Relaxed structures: I41/a BaAu2O4(110) on P63/mmc WSe2(0001)

2 cells of BaAu2O4(110) on 10 of WSe2(0001), with [1-11] along [11-20]; the film is strained by +4.9% and −3.8% in the plane and −0.2% along its normal. The learned potential PET-MAD placed the film on the substrate, for up to three pairs of terminations. DFT then relaxed up to 6 Å on each side of the interface, with the rest of the substrate held and the rest of the film rigid, and the same atoms of each slab alone.

The interface (32 Au, 16 Ba, 64 O, 80 Se and 40 W atoms), relaxed in r2SCAN+rVV10:
232
Lattice="-6.5986 0 0 -1.6497 -14.2865 0 0 0 56" pbc="T T F"
Se -6.592 -13.341 6.556
Se -3.293 -13.341 6.556
Se -4.942 -10.484 6.556
Se -1.643 -10.484 6.556
Se -6.592 -7.626 6.556
Se -3.293 -7.626 6.556
Se -4.942 -4.769 6.556
Se -1.643 -4.769 6.556
Se -6.592 -1.912 6.556
Se -3.293 -1.912 6.556
W -4.945 -12.388 8.219
W -1.646 -12.388 8.219
W -6.595 -9.531 8.219
W -3.296 -9.531 8.219
W -4.945 -6.674 8.219
W -1.646 -6.674 8.219
W -6.595 -3.817 8.219
W -3.296 -3.817 8.219
W -4.945 -0.959 8.219
W -1.646 -0.959 8.219
Se -6.595 -13.341 9.88
Se -3.296 -13.341 9.88
Se -4.945 -10.484 9.88
Se -1.646 -10.484 9.88
Se -6.595 -7.627 9.88
Se -3.296 -7.627 9.88
Se -4.945 -4.769 9.88
Se -1.646 -4.769 9.88
Se -6.595 -1.912 9.88
Se -3.296 -1.912 9.88
Se -4.949 -12.382 13.196
Se -1.65 -12.382 13.196
Se -6.599 -9.524 13.196
Se -3.299 -9.524 13.196
Se -4.949 -6.667 13.196
Se -1.65 -6.667 13.196
Se -6.599 -3.81 13.196
Se -3.299 -3.81 13.196
Se -4.949 -0.952 13.196
Se -1.65 -0.952 13.196
W -6.599 -13.334 14.862
W -3.299 -13.334 14.862
W -4.949 -10.477 14.862
W -1.65 -10.477 14.862
W -6.599 -7.619 14.862
W -3.299 -7.619 14.862
W -4.949 -4.762 14.862
W -1.65 -4.762 14.862
W -6.599 -1.905 14.862
W -3.299 -1.905 14.862
Se -4.949 -12.382 16.528
Se -1.65 -12.382 16.528
Se -6.599 -9.524 16.528
Se -3.299 -9.524 16.528
Se -4.949 -6.667 16.528
Se -1.65 -6.667 16.528
Se -6.599 -3.81 16.528
Se -3.299 -3.81 16.528
Se -4.949 -0.952 16.528
Se -1.65 -0.952 16.528
Se -6.599 -13.334 19.737
Se -3.299 -13.334 19.737
Se -4.949 -10.477 19.737
Se -1.65 -10.477 19.737
Se -6.599 -7.619 19.737
Se -3.299 -7.619 19.737
Se -4.949 -4.762 19.737
Se -1.65 -4.762 19.737
Se -6.599 -1.905 19.737
Se -3.299 -1.905 19.737
W -4.949 -12.382 21.404
W -1.65 -12.382 21.404
W -6.599 -9.524 21.404
W -3.299 -9.524 21.404
W -4.949 -6.667 21.404
W -1.65 -6.667 21.404
W -6.599 -3.81 21.404
W -3.299 -3.81 21.404
W -4.949 -0.952 21.404
W -1.65 -0.952 21.404
Se -6.599 -13.334 23.07
Se -3.299 -13.334 23.07
Se -4.949 -10.477 23.07
Se -1.65 -10.477 23.07
Se -6.599 -7.619 23.07
Se -3.299 -7.619 23.07
Se -4.949 -4.762 23.07
Se -1.65 -4.762 23.07
Se -6.599 -1.905 23.07
Se -3.299 -1.905 23.07
Se -4.922 -12.379 26.329
Se -1.638 -12.382 26.331
Se -6.562 -9.519 26.34
Se -3.273 -9.518 26.341
Se -6.566 -3.838 26.347
Se -4.932 -0.958 26.329
Se -1.627 -0.955 26.345
Se -4.924 -6.662 26.366
Se -1.625 -6.671 26.371
Se -3.27 -3.831 26.373
W -6.577 -13.322 27.989
W -3.288 -13.324 28.013
W -4.922 -10.486 28.01
W -1.613 -10.479 27.992
W -6.569 -7.63 28.023
W -3.281 -7.626 28.031
W -4.931 -4.763 28.047
W -1.601 -4.764 28.04
W -6.575 -1.937 27.997
W -3.281 -1.907 27.995
Se -4.948 -0.934 29.629
Se -4.935 -12.38 29.691
Se -1.626 -12.374 29.674
Se -3.257 -9.551 29.654
Se -6.567 -9.544 29.689
Se -4.928 -6.677 29.701
Se -1.627 -6.684 29.699
Se -6.566 -3.807 29.72
Se -3.247 -3.801 29.705
Se -1.608 -0.97 29.66
Au -2.927 -2.043 31.721
O -4.546 -10.523 32.261
Au -4.031 -8.678 32.434
O -4.597 -2.614 32.579
O -4.018 -6.798 32.672
O -2.867 -0.388 32.681
Ba -6.747 -6.982 33.094
Ba -5.719 -0.085 33.081
O -6.746 -11.824 33.27
O -6.155 -4.548 33.46
O -2.607 -12.742 33.79
O -2.007 -5.458 33.912
Au -5.054 -11.173 34.038
Au -1.771 -11.012 34.106
Au -4.493 -3.759 34.176
Au -1.195 -3.703 34.196
O -7.577 -9.177 34.556
O -0.32 -1.931 34.664
O -3.45 -10.296 34.864
O -2.863 -2.885 34.909
Ba -3.211 -7.272 35.311
Ba -2.346 -0.127 35.272
O -5.934 -7.332 35.655
O -5.094 -0.195 35.696
O -5.342 -12.03 35.825
O -4.516 -4.936 35.788
Au -7.138 -12.63 36.433
Au -6.689 -9.079 36.36
Au -6.32 -5.492 36.433
Au -5.905 -1.913 36.402
O -2.341 -13.187 37.101
O -7.514 -10.767 37.124
O -1.525 -6.048 37.094
O -6.711 -3.63 37.135
Ba -3.634 -10.83 37.506
Ba -2.825 -3.678 37.505
O -3.217 -8.095 37.883
O -2.392 -0.952 37.883
O -5.71 -9.034 38.136
O -4.885 -1.89 38.136
Au -4.871 -7.281 38.664
Au -1.572 -7.279 38.665
Au -4.046 -0.137 38.664
Au -0.748 -0.136 38.665
O -4.852 -12.673 39.196
O -4.027 -5.53 39.196
O -7.349 -13.607 39.444
O -6.525 -6.464 39.444
Ba -6.918 -10.865 39.824
Ba -6.093 -3.722 39.824
O -3.027 -10.923 40.207
O -2.203 -3.78 40.207
O -1.629 -8.494 40.267
O -0.804 -1.35 40.267
Au -3.837 -12.639 40.932
Au -3.431 -9.066 40.929
Au -3.012 -5.496 40.932
Au -2.606 -1.923 40.929
O -5.23 -9.636 41.595
O -4.405 -2.492 41.595
O -3.826 -7.209 41.657
O -3.001 -0.066 41.657
Ba -6.543 -7.267 42.039
Ba -5.718 -0.124 42.039
O -6.929 -11.667 42.416
O -6.104 -4.524 42.416
O -2.823 -12.605 42.669
O -1.998 -5.462 42.669
Au -5.284 -10.851 43.198
Au -1.984 -10.852 43.197
Au -4.459 -3.708 43.198
Au -1.159 -3.709 43.197
O -1.141 -9.101 43.729
O -0.316 -1.958 43.729
O -3.638 -10.036 43.977
O -2.813 -2.893 43.977
Ba -3.206 -7.294 44.357
Ba -2.381 -0.15 44.357
O -5.365 -12.112 44.764
O -5.935 -7.396 44.782
O -4.54 -4.969 44.764
O -5.11 -0.253 44.782
Au -7.149 -12.694 45.507
Au -6.742 -9.11 45.49
Au -6.325 -5.551 45.507
Au -5.917 -1.967 45.49
O -7.55 -10.832 46.19
O -6.725 -3.688 46.19
O -2.323 -13.216 46.307
O -1.498 -6.073 46.307
Ba -3.666 -10.789 46.441
Ba -2.842 -3.645 46.441
O -3.297 -8.064 46.879
O -2.472 -0.921 46.879
O -5.758 -9.149 47.251
O -4.933 -2.005 47.251
Au -4.934 -7.405 47.826
Au -1.637 -7.435 47.81
Au -4.109 -0.262 47.826
Au -0.812 -0.292 47.81
O -4.995 -12.739 48.242
O -4.17 -5.596 48.242
O -7.421 -13.855 48.695
O -6.596 -6.711 48.695
Ba -6.934 -11.089 48.769
O -2.669 -9.932 48.819
Ba -6.109 -3.946 48.769
O -1.844 -2.789 48.819
O -1.849 -8.862 49.331
O -1.024 -1.719 49.331
Au -3.663 -11.743 49.406
Au -2.838 -4.6 49.406

The strained slab of I41/a BaAu2O4(110) alone (32 Au, 16 Ba and 64 O atoms), relaxed in r2SCAN+rVV10:
112
Lattice="-6.5986 0 0 -1.6497 -14.2865 0 0 0 32" pbc="T T F"
O -2.193 -7.647 7.251
O -1.371 -0.497 7.255
Au -3.67 -8.639 7.739
Au -2.847 -1.493 7.74
O -5.276 -9.512 8.298
O -4.451 -2.37 8.296
Ba -7.54 -14.219 8.56
Ba -6.716 -7.076 8.559
O -6.931 -11.629 9.02
O -6.107 -4.486 9.02
O -2.796 -12.611 9.501
O -1.971 -5.468 9.501
Au -1.982 -10.856 9.793
Au -5.299 -10.82 9.762
Au -4.474 -3.678 9.762
Au -1.157 -3.713 9.793
O -1.155 -9.055 10.26
O -0.329 -1.912 10.26
O -3.645 -10.036 10.536
O -2.821 -2.893 10.535
Ba -3.188 -7.261 10.893
Ba -2.362 -0.118 10.893
O -5.933 -7.32 11.25
O -5.108 -0.177 11.25
O -5.34 -12.075 11.315
O -4.515 -4.931 11.316
Au -7.136 -12.618 11.999
Au -6.728 -9.033 11.983
Au -6.312 -5.475 11.999
Au -5.903 -1.89 11.983
O -2.336 -13.173 12.68
O -7.516 -10.757 12.723
O -1.511 -6.03 12.68
O -6.691 -3.614 12.723
Ba -3.644 -10.819 13.095
Ba -2.819 -3.675 13.095
O -3.206 -8.073 13.47
O -2.381 -0.93 13.47
O -5.699 -9.012 13.722
O -4.874 -1.868 13.722
Au -4.859 -7.258 14.251
Au -1.561 -7.257 14.251
Au -4.035 -0.115 14.251
Au -0.736 -0.114 14.251
O -4.841 -12.651 14.783
O -4.016 -5.508 14.783
O -7.338 -13.585 15.03
O -6.513 -6.442 15.03
Ba -6.907 -10.843 15.411
Ba -6.082 -3.7 15.411
O -3.016 -10.901 15.794
O -2.191 -3.758 15.794
O -1.617 -8.472 15.854
O -0.793 -1.328 15.854
Au -3.826 -12.617 16.519
Au -3.419 -9.044 16.515
Au -3.001 -5.474 16.519
Au -2.595 -1.901 16.515
O -5.219 -9.613 17.182
O -3.815 -7.187 17.244
O -4.394 -2.47 17.182
O -2.99 -0.044 17.244
Ba -6.531 -7.245 17.626
Ba -5.707 -0.102 17.626
O -6.918 -11.645 18.003
O -6.093 -4.502 18.003
O -2.812 -12.583 18.255
O -1.987 -5.44 18.255
Au -5.273 -10.829 18.784
Au -1.972 -10.83 18.784
Au -4.448 -3.686 18.784
Au -1.148 -3.687 18.784
O -1.129 -9.079 19.316
O -0.304 -1.936 19.316
O -3.627 -10.014 19.564
O -2.802 -2.87 19.564
Ba -3.195 -7.272 19.944
Ba -2.37 -0.128 19.944
O -5.354 -12.09 20.35
O -5.924 -7.374 20.369
O -4.529 -4.947 20.35
O -5.099 -0.23 20.369
Au -7.138 -12.672 21.093
Au -6.731 -9.088 21.077
Au -6.313 -5.529 21.093
Au -5.906 -1.944 21.077
O -7.538 -10.81 21.776
O -6.714 -3.666 21.776
O -2.312 -13.194 21.894
O -1.487 -6.051 21.894
Ba -3.655 -10.766 22.027
Ba -2.83 -3.623 22.027
O -3.286 -8.042 22.466
O -2.461 -0.899 22.466
O -5.747 -9.127 22.837
O -4.922 -1.983 22.837
Au -4.923 -7.383 23.413
Au -1.626 -7.413 23.397
Au -0.801 -0.27 23.397
Au -4.098 -0.24 23.413
O -4.984 -12.717 23.829
O -4.159 -5.574 23.829
O -7.41 -13.833 24.282
O -6.585 -6.689 24.282
Ba -6.923 -11.067 24.356
O -2.658 -9.91 24.406
Ba -6.098 -3.924 24.356
O -1.833 -2.767 24.406
O -1.837 -8.84 24.918
O -1.012 -1.697 24.918
Au -3.652 -11.721 24.993
Au -2.827 -4.578 24.993
